Relaxed surfaces of CsMo3S3 (P63/m)

Miller indices refer to the conventional cell with roughly a = 9.4 Å, c = 4.4 Å. A slab's termination, or an adsorbate's site, needn't be the most stable one. Unless it was free, the lattice is the bulk crystal's, which may come from another functional.

A (10-10) slab with C added as an adsorbate (1 C, 8 Cs, 24 Mo and 24 S atoms, net moment 1 μB), relaxed in r2SCAN with the first 28 atoms held:
57
Lattice="8.8525 0 0 0 9.4141 0 0 0 29.9681" pbc="T T F"
S 3.32 5.801 6.991
S 7.746 5.801 6.991
Cs 3.32 0.005 7.148
Cs 7.746 0.005 7.148
S 1.107 2.922 7.373
S 5.533 2.922 7.373
Mo 1.107 5.283 8.223
Mo 5.533 5.283 8.223
Mo 3.32 3.779 8.436
Mo 7.746 3.779 8.436
S 1.107 7.562 9.242
S 5.533 7.562 9.242
Mo 3.32 6.208 9.442
Mo 7.746 6.208 9.442
Mo 1.107 3.199 9.846
Mo 5.533 3.199 9.846
S 3.32 1.853 10.054
S 7.746 1.853 10.054
Mo 1.107 5.635 10.85
Mo 5.533 5.635 10.85
Mo 3.32 4.128 11.055
Mo 7.746 4.128 11.055
S 3.32 6.476 11.921
S 7.746 6.476 11.921
S 1.107 3.626 12.317
S 5.533 3.626 12.317
Cs 1.107 9.411 12.39
Cs 5.533 9.411 12.39
Cs 3.27 4.696 15.069
Cs 7.705 4.719 15.089
S 3.228 1.095 15.18
S 7.707 1.081 15.159
S 1.039 7.663 15.505
S 5.485 7.651 15.521
Mo 5.432 0.576 16.422
Mo 1.019 0.555 16.466
Mo 3.279 8.472 16.604
Mo 7.699 8.484 16.62
S 5.459 2.852 17.404
S 1.065 2.828 17.508
Mo 7.709 1.514 17.616
Mo 3.27 1.487 17.66
Mo 1 7.891 18.019
Mo 5.465 7.89 17.996
S 3.293 6.513 18.154
S 7.699 6.581 18.286
Mo 5.441 0.935 19.033
Mo 0.968 0.963 19.167
Mo 3.337 8.784 19.24
Mo 7.652 8.875 19.286
S 7.629 1.932 20.032
C 1.516 8.282 19.995
S 3.263 1.738 20.144
Cs 5.437 4.716 20.314
Cs 1.105 4.825 20.363
S 5.47 8.304 20.465
S 0.446 8.922 21.167

A (10-10) slab with C added as an adsorbate (1 C, 8 Cs, 24 Mo and 24 S atoms, net moment 1 μB), relaxed in r2SCAN with the first 28 atoms held:
57
Lattice="8.8525 0 0 0 9.4141 0 0 0 29.9681" pbc="T T F"
S 3.32 5.801 6.991
S 7.746 5.801 6.991
Cs 3.32 0.005 7.148
Cs 7.746 0.005 7.148
S 1.107 2.922 7.373
S 5.533 2.922 7.373
Mo 1.107 5.283 8.223
Mo 5.533 5.283 8.223
Mo 3.32 3.779 8.436
Mo 7.746 3.779 8.436
S 1.107 7.562 9.242
S 5.533 7.562 9.242
Mo 3.32 6.208 9.442
Mo 7.746 6.208 9.442
Mo 1.107 3.199 9.846
Mo 5.533 3.199 9.846
S 3.32 1.853 10.054
S 7.746 1.853 10.054
Mo 1.107 5.635 10.85
Mo 5.533 5.635 10.85
Mo 3.32 4.128 11.055
Mo 7.746 4.128 11.055
S 3.32 6.476 11.921
S 7.746 6.476 11.921
S 1.107 3.626 12.317
S 5.533 3.626 12.317
Cs 1.107 9.411 12.39
Cs 5.533 9.411 12.39
S 3.323 1.076 15.14
Cs 3.305 4.698 15.084
Cs 7.735 4.694 15.096
S 7.711 1.067 15.164
S 1.082 7.651 15.469
S 5.52 7.623 15.552
Mo 1.081 0.566 16.399
Mo 5.514 0.554 16.437
Mo 3.305 8.476 16.602
Mo 7.72 8.466 16.641
S 5.52 2.828 17.449
S 1.082 2.857 17.363
Mo 3.303 1.483 17.613
Mo 7.723 1.463 17.65
Mo 1.089 7.882 17.969
Mo 5.505 7.885 18.037
S 3.298 6.54 18.197
S 7.733 6.528 18.227
Mo 1.09 0.926 19.009
Mo 5.504 0.888 19.053
Mo 3.219 8.8 19.258
Mo 7.742 8.751 19.368
C 1.067 8.46 20.014
S 7.735 1.73 20.124
S 3.292 1.756 20.082
Cs 1.116 4.736 20.355
Cs 5.595 4.698 20.397
S 5.456 8.287 20.476
S 0.153 7.936 21.387

A (10-10) slab with C added as an adsorbate (1 C, 8 Cs, 24 Mo and 24 S atoms, net moment 1 μB), relaxed in r2SCAN with the first 28 atoms held:
57
Lattice="8.8525 0 0 0 9.4141 0 0 0 29.9681" pbc="T T F"
S 3.32 5.801 6.991
S 7.746 5.801 6.991
Cs 3.32 0.005 7.148
Cs 7.746 0.005 7.148
S 1.107 2.922 7.373
S 5.533 2.922 7.373
Mo 1.107 5.283 8.223
Mo 5.533 5.283 8.223
Mo 3.32 3.779 8.436
Mo 7.746 3.779 8.436
S 1.107 7.562 9.242
S 5.533 7.562 9.242
Mo 3.32 6.208 9.442
Mo 7.746 6.208 9.442
Mo 1.107 3.199 9.846
Mo 5.533 3.199 9.846
S 3.32 1.853 10.054
S 7.746 1.853 10.054
Mo 1.107 5.635 10.85
Mo 5.533 5.635 10.85
Mo 3.32 4.128 11.055
Mo 7.746 4.128 11.055
S 3.32 6.476 11.921
S 7.746 6.476 11.921
S 1.107 3.626 12.317
S 5.533 3.626 12.317
Cs 1.107 9.411 12.39
Cs 5.533 9.411 12.39
Cs 3.307 4.703 15.071
Cs 7.762 4.678 15.069
S 3.309 1.118 15.248
S 7.764 1.055 15.156
S 5.498 7.622 15.533
S 1.113 7.655 15.519
Mo 5.549 0.541 16.416
Mo 1.139 0.561 16.469
Mo 3.285 8.471 16.649
Mo 7.718 8.452 16.608
S 5.552 2.827 17.329
S 1.075 2.815 17.509
Mo 7.707 1.461 17.624
Mo 3.328 1.557 17.7
Mo 1.129 7.816 18.003
Mo 5.542 7.86 18.013
S 3.341 6.45 18.139
S 7.743 6.489 18.149
Mo 5.604 0.915 19.03
Mo 1.044 0.82 19.088
Mo 7.69 8.731 19.234
Mo 3.269 8.73 19.267
C 2.821 1.19 19.953
S 3.912 2.498 20.028
S 7.762 1.684 20.118
Cs 1.248 4.619 20.347
Cs 5.987 4.93 20.527
S 1.022 8.132 20.461
S 5.482 8.318 20.483

A (10-10) slab with O added as an adsorbate (8 Cs, 24 Mo, 1 O and 24 S atoms), relaxed in r2SCAN with the first 28 atoms held:
57
Lattice="8.8525 0 0 0 9.4141 0 0 0 29.9681" pbc="T T F"
S 3.32 5.801 6.991
S 7.746 5.801 6.991
Cs 3.32 0.005 7.148
Cs 7.746 0.005 7.148
S 1.107 2.922 7.373
S 5.533 2.922 7.373
Mo 1.107 5.283 8.223
Mo 5.533 5.283 8.223
Mo 3.32 3.779 8.436
Mo 7.746 3.779 8.436
S 1.107 7.562 9.242
S 5.533 7.562 9.242
Mo 3.32 6.208 9.442
Mo 7.746 6.208 9.442
Mo 1.107 3.199 9.846
Mo 5.533 3.199 9.846
S 3.32 1.853 10.054
S 7.746 1.853 10.054
Mo 1.107 5.635 10.85
Mo 5.533 5.635 10.85
Mo 3.32 4.128 11.055
Mo 7.746 4.128 11.055
S 3.32 6.476 11.921
S 7.746 6.476 11.921
S 1.107 3.626 12.317
S 5.533 3.626 12.317
Cs 1.107 9.411 12.39
Cs 5.533 9.411 12.39
S 3.301 1.06 15.131
S 7.754 1.059 15.131
Cs 3.31 4.674 15.114
Cs 7.749 4.674 15.115
S 1.101 7.601 15.465
S 5.528 7.592 15.47
Mo 5.527 0.534 16.349
Mo 1.101 0.513 16.408
Mo 3.326 8.459 16.587
Mo 7.728 8.459 16.588
S 5.527 2.802 17.338
S 1.101 2.793 17.445
Mo 3.304 1.467 17.62
Mo 7.751 1.467 17.62
Mo 1.101 7.896 17.941
Mo 5.527 7.834 17.96
S 3.303 6.525 18.176
S 7.751 6.525 18.178
Mo 5.528 0.847 18.946
Mo 3.313 8.798 19.218
Mo 7.742 8.799 19.218
Mo 1.101 1.062 19.268
S 3.67 1.712 20.089
S 7.385 1.716 20.088
Cs 5.525 4.629 20.315
Cs 1.101 4.812 20.44
S 5.528 8.212 20.404
S 1.101 8.293 20.4
O 1.102 2.098 20.694

A (10-10) slab with O added as an adsorbate (8 Cs, 24 Mo, 1 O and 24 S atoms, net moment 1 μB), relaxed in r2SCAN with the first 28 atoms held:
57
Lattice="8.8525 0 0 0 9.4141 0 0 0 29.9681" pbc="T T F"
S 3.32 5.801 6.991
S 7.746 5.801 6.991
Cs 3.32 0.005 7.148
Cs 7.746 0.005 7.148
S 1.107 2.922 7.373
S 5.533 2.922 7.373
Mo 1.107 5.283 8.223
Mo 5.533 5.283 8.223
Mo 3.32 3.779 8.436
Mo 7.746 3.779 8.436
S 1.107 7.562 9.242
S 5.533 7.562 9.242
Mo 3.32 6.208 9.442
Mo 7.746 6.208 9.442
Mo 1.107 3.199 9.846
Mo 5.533 3.199 9.846
S 3.32 1.853 10.054
S 7.746 1.853 10.054
Mo 1.107 5.635 10.85
Mo 5.533 5.635 10.85
Mo 3.32 4.128 11.055
Mo 7.746 4.128 11.055
S 3.32 6.476 11.921
S 7.746 6.476 11.921
S 1.107 3.626 12.317
S 5.533 3.626 12.317
Cs 1.107 9.411 12.39
Cs 5.533 9.411 12.39
S 3.301 1.075 15.137
S 7.723 1.078 15.148
Cs 3.302 4.727 15.08
Cs 7.737 4.715 15.085
S 5.518 7.644 15.562
S 1.115 7.652 15.562
Mo 1.067 0.592 16.415
Mo 5.493 0.578 16.416
Mo 3.331 8.503 16.645
Mo 7.77 8.488 16.627
S 1.082 2.875 17.402
S 5.522 2.86 17.419
Mo 3.346 1.548 17.599
Mo 7.758 1.514 17.617
Mo 1.069 7.918 18.044
Mo 5.495 7.913 18.036
S 3.298 6.569 18.249
S 7.736 6.564 18.231
Mo 5.486 0.927 19.028
Mo 1.043 0.953 19.038
Mo 3.358 8.818 19.296
Mo 7.764 8.839 19.251
S 3.129 1.753 19.969
S 7.714 1.781 20.091
Cs 1.177 4.693 20.483
Cs 5.641 4.744 20.489
S 1.09 8.337 20.494
S 5.528 8.327 20.485
O 3.52 2.885 20.98

A (10-10) slab with O added as an adsorbate (8 Cs, 24 Mo, 1 O and 24 S atoms, net moment 1 μB), relaxed in r2SCAN with the first 28 atoms held:
57
Lattice="8.8525 0 0 0 9.4141 0 0 0 29.9681" pbc="T T F"
S 3.32 5.801 6.991
S 7.746 5.801 6.991
Cs 3.32 0.005 7.148
Cs 7.746 0.005 7.148
S 1.107 2.922 7.373
S 5.533 2.922 7.373
Mo 1.107 5.283 8.223
Mo 5.533 5.283 8.223
Mo 3.32 3.779 8.436
Mo 7.746 3.779 8.436
S 1.107 7.562 9.242
S 5.533 7.562 9.242
Mo 3.32 6.208 9.442
Mo 7.746 6.208 9.442
Mo 1.107 3.199 9.846
Mo 5.533 3.199 9.846
S 3.32 1.853 10.054
S 7.746 1.853 10.054
Mo 1.107 5.635 10.85
Mo 5.533 5.635 10.85
Mo 3.32 4.128 11.055
Mo 7.746 4.128 11.055
S 3.32 6.476 11.921
S 7.746 6.476 11.921
S 1.107 3.626 12.317
S 5.533 3.626 12.317
Cs 1.107 9.411 12.39
Cs 5.533 9.411 12.39
S 3.321 1.058 15.15
Cs 3.327 4.685 15.079
Cs 7.756 4.7 15.079
S 7.741 1.088 15.165
S 1.105 7.637 15.535
S 5.557 7.642 15.537
Mo 1.081 0.564 16.429
Mo 5.509 0.574 16.428
Mo 3.347 8.465 16.608
Mo 7.776 8.475 16.612
S 1.132 2.839 17.446
S 5.554 2.839 17.448
Mo 3.35 1.479 17.635
Mo 7.781 1.504 17.635
Mo 1.08 7.894 18.016
Mo 5.509 7.889 18.021
S 3.316 6.518 18.181
S 7.73 6.537 18.209
Mo 1.02 0.927 19.085
Mo 5.584 0.903 19.061
Mo 3.353 8.793 19.234
Mo 7.784 8.799 19.256
S 3.395 1.638 20.02
S 7.684 1.754 20.118
Cs 5.467 4.716 20.327
Cs 0.946 4.769 20.407
S 1.126 8.287 20.475
S 5.561 8.275 20.478
O 1.988 2.123 20.675

A (10-10) slab with O added as an adsorbate (8 Cs, 24 Mo, 1 O and 24 S atoms), relaxed in r2SCAN with the first 28 atoms held:
57
Lattice="8.8525 0 0 0 9.4141 0 0 0 29.9681" pbc="T T F"
S 3.32 5.801 6.991
S 7.746 5.801 6.991
Cs 3.32 0.005 7.148
Cs 7.746 0.005 7.148
S 1.107 2.922 7.373
S 5.533 2.922 7.373
Mo 1.107 5.283 8.223
Mo 5.533 5.283 8.223
Mo 3.32 3.779 8.436
Mo 7.746 3.779 8.436
S 1.107 7.562 9.242
S 5.533 7.562 9.242
Mo 3.32 6.208 9.442
Mo 7.746 6.208 9.442
Mo 1.107 3.199 9.846
Mo 5.533 3.199 9.846
S 3.32 1.853 10.054
S 7.746 1.853 10.054
Mo 1.107 5.635 10.85
Mo 5.533 5.635 10.85
Mo 3.32 4.128 11.055
Mo 7.746 4.128 11.055
S 3.32 6.476 11.921
S 7.746 6.476 11.921
S 1.107 3.626 12.317
S 5.533 3.626 12.317
Cs 1.107 9.411 12.39
Cs 5.533 9.411 12.39
Cs 3.319 4.692 15.08
Cs 7.747 4.693 15.083
S 3.322 1.083 15.16
S 7.724 1.078 15.171
S 5.544 7.633 15.54
S 1.109 7.657 15.514
Mo 1.083 0.571 16.418
Mo 5.506 0.567 16.425
Mo 3.348 8.478 16.615
Mo 7.773 8.467 16.621
S 1.109 2.836 17.431
S 5.543 2.832 17.452
Mo 3.35 1.479 17.64
Mo 7.775 1.482 17.654
Mo 1.073 7.887 18.004
Mo 5.503 7.87 18.019
S 3.304 6.525 18.182
S 7.73 6.524 18.219
Mo 1.084 0.891 19.042
Mo 5.501 0.897 19.059
Mo 3.411 8.767 19.285
Mo 7.703 8.79 19.261
S 3.307 1.735 20.119
S 7.731 1.737 20.125
Cs 1.175 4.733 20.367
Cs 5.505 4.683 20.354
S 1.053 8.313 20.376
S 5.595 8.269 20.487
O 2.471 7.916 21.062

A (10-10) slab with O added as an adsorbate (8 Cs, 24 Mo, 1 O and 24 S atoms), relaxed in r2SCAN with the first 28 atoms held:
57
Lattice="8.8525 0 0 0 9.4141 0 0 0 29.9681" pbc="T T F"
S 3.32 5.801 6.991
S 7.746 5.801 6.991
Cs 3.32 0.005 7.148
Cs 7.746 0.005 7.148
S 1.107 2.922 7.373
S 5.533 2.922 7.373
Mo 1.107 5.283 8.223
Mo 5.533 5.283 8.223
Mo 3.32 3.779 8.436
Mo 7.746 3.779 8.436
S 1.107 7.562 9.242
S 5.533 7.562 9.242
Mo 3.32 6.208 9.442
Mo 7.746 6.208 9.442
Mo 1.107 3.199 9.846
Mo 5.533 3.199 9.846
S 3.32 1.853 10.054
S 7.746 1.853 10.054
Mo 1.107 5.635 10.85
Mo 5.533 5.635 10.85
Mo 3.32 4.128 11.055
Mo 7.746 4.128 11.055
S 3.32 6.476 11.921
S 7.746 6.476 11.921
S 1.107 3.626 12.317
S 5.533 3.626 12.317
Cs 1.107 9.411 12.39
Cs 5.533 9.411 12.39
S 7.723 1.054 15.148
Cs 3.298 4.697 15.077
Cs 7.727 4.682 15.078
S 3.304 1.084 15.162
S 1.086 7.632 15.534
S 5.487 7.639 15.536
Mo 1.11 0.56 16.427
Mo 5.535 0.571 16.426
Mo 3.268 8.471 16.61
Mo 7.697 8.461 16.607
S 1.061 2.836 17.442
S 5.49 2.836 17.446
Mo 3.263 1.501 17.632
Mo 7.694 1.476 17.633
Mo 1.11 7.891 18.015
Mo 5.535 7.886 18.02
S 3.313 6.534 18.207
S 7.727 6.515 18.182
Mo 1.171 0.923 19.082
Mo 5.46 0.899 19.058
Mo 7.689 8.792 19.233
Mo 3.26 8.796 19.253
S 7.652 1.642 20.019
S 3.36 1.751 20.115
Cs 5.569 4.714 20.323
Cs 1.234 4.767 20.401
S 1.065 8.284 20.473
S 5.482 8.274 20.477
O 0.209 2.114 20.676

A (10-10) slab with O added as an adsorbate (8 Cs, 24 Mo, 1 O and 24 S atoms, net moment 1 μB), relaxed in r2SCAN with the first 28 atoms held:
57
Lattice="8.8525 0 0 0 9.4141 0 0 0 29.9681" pbc="T T F"
S 3.32 5.801 6.991
S 7.746 5.801 6.991
Cs 3.32 0.005 7.148
Cs 7.746 0.005 7.148
S 1.107 2.922 7.373
S 5.533 2.922 7.373
Mo 1.107 5.283 8.223
Mo 5.533 5.283 8.223
Mo 3.32 3.779 8.436
Mo 7.746 3.779 8.436
S 1.107 7.562 9.242
S 5.533 7.562 9.242
Mo 3.32 6.208 9.442
Mo 7.746 6.208 9.442
Mo 1.107 3.199 9.846
Mo 5.533 3.199 9.846
S 3.32 1.853 10.054
S 7.746 1.853 10.054
Mo 1.107 5.635 10.85
Mo 5.533 5.635 10.85
Mo 3.32 4.128 11.055
Mo 7.746 4.128 11.055
S 3.32 6.476 11.921
S 7.746 6.476 11.921
S 1.107 3.626 12.317
S 5.533 3.626 12.317
Cs 1.107 9.411 12.39
Cs 5.533 9.411 12.39
S 3.324 1.103 15.15
S 7.75 1.085 15.145
Cs 3.322 4.643 15.067
Cs 7.75 4.655 15.1
S 1.114 7.636 15.504
S 5.534 7.636 15.506
Mo 1.099 0.538 16.441
Mo 5.549 0.539 16.442
Mo 7.749 8.45 16.572
Mo 3.323 8.488 16.588
S 1.136 2.787 17.508
S 5.514 2.788 17.507
Mo 3.325 1.398 17.643
Mo 7.751 1.474 17.631
S 3.323 6.456 18.014
Mo 1.123 7.832 17.997
Mo 5.522 7.832 17.999
S 7.748 6.481 18.11
Mo 1.114 0.811 19.065
Mo 5.537 0.814 19.064
Mo 7.75 8.765 19.176
Mo 3.321 8.426 19.549
S 3.325 1.449 20.15
S 7.752 1.705 20.087
Cs 1.257 4.807 20.441
Cs 5.377 4.812 20.442
S 0.788 8.198 20.465
S 5.857 8.2 20.466
O 3.323 7.253 20.883

A (10-10) slab with O added as an adsorbate (8 Cs, 24 Mo, 1 O and 24 S atoms, net moment 1 μB), relaxed in r2SCAN with the first 28 atoms held:
57
Lattice="8.8525 0 0 0 9.4141 0 0 0 29.9681" pbc="T T F"
S 3.32 5.801 6.991
S 7.746 5.801 6.991
Cs 3.32 0.005 7.148
Cs 7.746 0.005 7.148
S 1.107 2.922 7.373
S 5.533 2.922 7.373
Mo 1.107 5.283 8.223
Mo 5.533 5.283 8.223
Mo 3.32 3.779 8.436
Mo 7.746 3.779 8.436
S 1.107 7.562 9.242
S 5.533 7.562 9.242
Mo 3.32 6.208 9.442
Mo 7.746 6.208 9.442
Mo 1.107 3.199 9.846
Mo 5.533 3.199 9.846
S 3.32 1.853 10.054
S 7.746 1.853 10.054
Mo 1.107 5.635 10.85
Mo 5.533 5.635 10.85
Mo 3.32 4.128 11.055
Mo 7.746 4.128 11.055
S 3.32 6.476 11.921
S 7.746 6.476 11.921
S 1.107 3.626 12.317
S 5.533 3.626 12.317
Cs 1.107 9.411 12.39
Cs 5.533 9.411 12.39
Cs 3.336 4.681 15.085
Cs 7.761 4.684 15.089
S 3.341 1.078 15.171
S 7.792 1.072 15.18
S 1.122 7.625 15.543
S 5.558 7.651 15.515
Mo 1.16 0.557 16.433
Mo 5.585 0.562 16.427
Mo 3.317 8.469 16.619
Mo 7.746 8.457 16.626
S 5.556 2.824 17.444
S 1.122 2.819 17.466
Mo 3.316 1.466 17.652
Mo 7.744 1.471 17.664
Mo 1.163 7.856 18.022
Mo 5.592 7.873 18.006
S 3.361 6.512 18.182
S 7.789 6.511 18.22
Mo 1.165 0.881 19.069
Mo 5.583 0.875 19.051
Mo 3.256 8.751 19.291
Mo 7.815 8.775 19.268
S 3.359 1.717 20.13
S 7.789 1.719 20.136
Cs 1.159 4.668 20.364
Cs 5.486 4.723 20.379
S 5.614 8.291 20.373
S 1.071 8.249 20.491
O 4.202 7.896 21.069

A (10-10) slab (8 Cs, 24 Mo and 24 S atoms), relaxed in r2SCAN with the first 28 atoms held:
56
Lattice="8.8525 0 0 0 9.4141 0 0 0 29.9681" pbc="T T F"
S 3.32 5.801 6.991
S 7.746 5.801 6.991
Cs 3.32 0.005 7.148
Cs 7.746 0.005 7.148
S 1.107 2.922 7.373
S 5.533 2.922 7.373
Mo 1.107 5.283 8.223
Mo 5.533 5.283 8.223
Mo 3.32 3.779 8.436
Mo 7.746 3.779 8.436
S 1.107 7.562 9.242
S 5.533 7.562 9.242
Mo 3.32 6.208 9.442
Mo 7.746 6.208 9.442
Mo 1.107 3.199 9.846
Mo 5.533 3.199 9.846
S 3.32 1.853 10.054
S 7.746 1.853 10.054
Mo 1.107 5.635 10.85
Mo 5.533 5.635 10.85
Mo 3.32 4.128 11.055
Mo 7.746 4.128 11.055
S 3.32 6.476 11.921
S 7.746 6.476 11.921
S 1.107 3.626 12.317
S 5.533 3.626 12.317
Cs 1.107 9.411 12.39
Cs 5.533 9.411 12.39
S 3.307 1.083 15.148
S 7.734 1.084 15.148
Cs 3.319 4.712 15.076
Cs 7.746 4.712 15.076
S 1.114 7.646 15.545
S 5.54 7.646 15.545
Mo 1.074 0.582 16.411
Mo 5.5 0.582 16.411
Mo 3.347 8.488 16.616
Mo 7.773 8.488 16.616
S 1.114 2.858 17.411
S 5.54 2.858 17.41
Mo 3.347 1.512 17.62
Mo 7.774 1.512 17.62
Mo 1.074 7.915 18.025
Mo 5.5 7.915 18.025
S 3.308 6.561 18.226
S 7.735 6.561 18.226
Mo 1.075 0.932 19.031
Mo 5.501 0.932 19.03
Mo 3.348 8.841 19.244
Mo 7.775 8.841 19.244
S 3.308 1.79 20.094
S 7.734 1.79 20.094
Cs 1.103 4.705 20.319
Cs 5.529 4.705 20.319
S 1.114 8.324 20.477
S 5.541 8.323 20.477
